Relaxed structures: RbKC2

The K and Rb atoms of RbKC2 were arranged in different patterns on the sites that they share. All patterns used one cell of 16 atoms with 8 of these sites, and the atoms and the lattice relaxed.

RbKC2 (Pmmn), relaxed in HSE06 (VASP):
{"group": "Pmmn", "origin": 2, "cell": {"a": 4.725, "b": 5.722, "c": 7.831}, "sites": [["C", "4e", 0.25, 0.1401, 0.2656], ["K", "2b", 0.25, 0.75, 0.5166], ["Rb", "2a", 0.25, 0.25, 0.8729]]}

RbKC2 (Pmmn), relaxed in PBEsol (GPAW):
{"group": "Pmmn", "origin": 2, "cell": {"a": 4.608, "b": 5.633, "c": 7.721}, "sites": [["C", "4e", 0.25, 0.1376, 0.264], ["K", "2b", 0.25, 0.75, 0.5167], ["Rb", "2a", 0.25, 0.25, 0.8719]]}

RbKC2 (Pmmn), relaxed in r2SCAN (VASP):
{"group": "Pmmn", "origin": 2, "cell": {"a": 4.701, "b": 5.706, "c": 7.796}, "sites": [["C", "4e", 0.25, 0.1395, 0.2651], ["K", "2b", 0.25, 0.75, 0.5171], ["Rb", "2a", 0.25, 0.25, 0.8707]]}

RbKC2 (Pmm2), relaxed in HSE06 (VASP):
{"group": "Pmm2", "cell": {"a": 4.722, "b": 5.727, "c": 7.931}, "sites": [["C", "2g", 0, 0.1099, 0.7432], ["C", "2h", 0.5, 0.3902, 0.2538], ["K", "1b", 0, 0.5, 0.4829], ["K", "1d", 0.5, 0.5, 0.8845], ["Rb", "1a", 0, 0, 0.1237], ["Rb", "1c", 0.5, 0, 0.5148]]}

RbKC2 (Pmm2), relaxed in PBEsol (GPAW):
{"group": "Pmm2", "cell": {"a": 4.597, "b": 5.632, "c": 7.831}, "sites": [["C", "2g", 0, 0.3876, 0.2522], ["C", "2h", 0.5, 0.1125, 0.7453], ["K", "1b", 0, 0.5, 0.8828], ["K", "1d", 0.5, 0.5, 0.4827], ["Rb", "1a", 0, 0, 0.5144], ["Rb", "1c", 0.5, 0, 0.125]]}

RbKC2 (Pmm2), relaxed in r2SCAN (VASP):
{"group": "Pmm2", "cell": {"a": 4.682, "b": 5.698, "c": 7.928}, "sites": [["C", "2g", 0, 0.3894, 0.2526], ["C", "2h", 0.5, 0.1108, 0.7448], ["K", "1b", 0, 0.5, 0.8826], ["K", "1d", 0.5, 0.5, 0.4822], ["Rb", "1a", 0, 0, 0.5145], ["Rb", "1c", 0.5, 0, 0.1259]]}

RbKC2 (Cc), relaxed in PBEsol (GPAW):
{"group": "Cc", "cell": {"a": 9.717, "b": 15.372, "c": 6.998, "beta": 125.95}, "sites": [["C", "4a", 0.1971, 0.3766, 0.8721], ["C", "4a", 0.2301, 0.1136, 0.4107], ["C", "4a", 0.2584, 0.3814, 0.0891], ["C", "4a", 0.3195, 0.1263, 0.6314], ["K", "4a", 0.0016, 0.496, 0.0017], ["K", "4a", 0.1714, 0.3016, 0.4269], ["Rb", "4a", 0.3259, 0.1922, 0.0774], ["Rb", "4a", 0.4959, 0.4892, 0.9906]]}

RbKC2 (Cc), relaxed in r2SCAN (VASP):
{"group": "Cc", "cell": {"a": 9.888, "b": 15.574, "c": 7.081, "beta": 126.02}, "sites": [["C", "4a", 0.1981, 0.3767, 0.8739], ["C", "4a", 0.2306, 0.1136, 0.4122], ["C", "4a", 0.2575, 0.3812, 0.0874], ["C", "4a", 0.3192, 0.1258, 0.6298], ["K", "4a", 0.0019, 0.4959, 0.0023], ["K", "4a", 0.1707, 0.3014, 0.4258], ["Rb", "4a", 0.3261, 0.1916, 0.078], ["Rb", "4a", 0.4959, 0.4889, 0.9906]]}

RbKC2 (P-1), relaxed in PBEsol (GPAW):
{"group": "P-1", "cell": {"a": 6.99, "b": 7.963, "c": 9.019, "alpha": 111.29, "beta": 108.05, "gamma": 99.29}, "sites": [["C", "2i", 0.0403, 0.3761, 0.7268], ["C", "2i", 0.189, 0.3035, 0.7487], ["C", "2i", 0.3002, 0.1435, 0.2603], ["C", "2i", 0.452, 0.0782, 0.2508], ["K", "2i", 0.1978, 0.0222, 0.8916], ["K", "2i", 0.2459, 0.9943, 0.4921], ["Rb", "2i", 0.2609, 0.5075, 0.5215], ["Rb", "2i", 0.3058, 0.6371, 0.1077]]}

RbKC2 (P-1), relaxed in r2SCAN (VASP):
{"group": "P-1", "cell": {"a": 7.069, "b": 8.095, "c": 9.149, "alpha": 111.39, "beta": 108.18, "gamma": 98.95}, "sites": [["C", "2i", 0.041, 0.3749, 0.7264], ["C", "2i", 0.1873, 0.3032, 0.748], ["C", "2i", 0.301, 0.1427, 0.2602], ["C", "2i", 0.4515, 0.0796, 0.2511], ["K", "2i", 0.1975, 0.0228, 0.8913], ["K", "2i", 0.246, 0.9941, 0.4919], ["Rb", "2i", 0.2615, 0.5073, 0.5222], ["Rb", "2i", 0.3052, 0.6383, 0.1076]]}
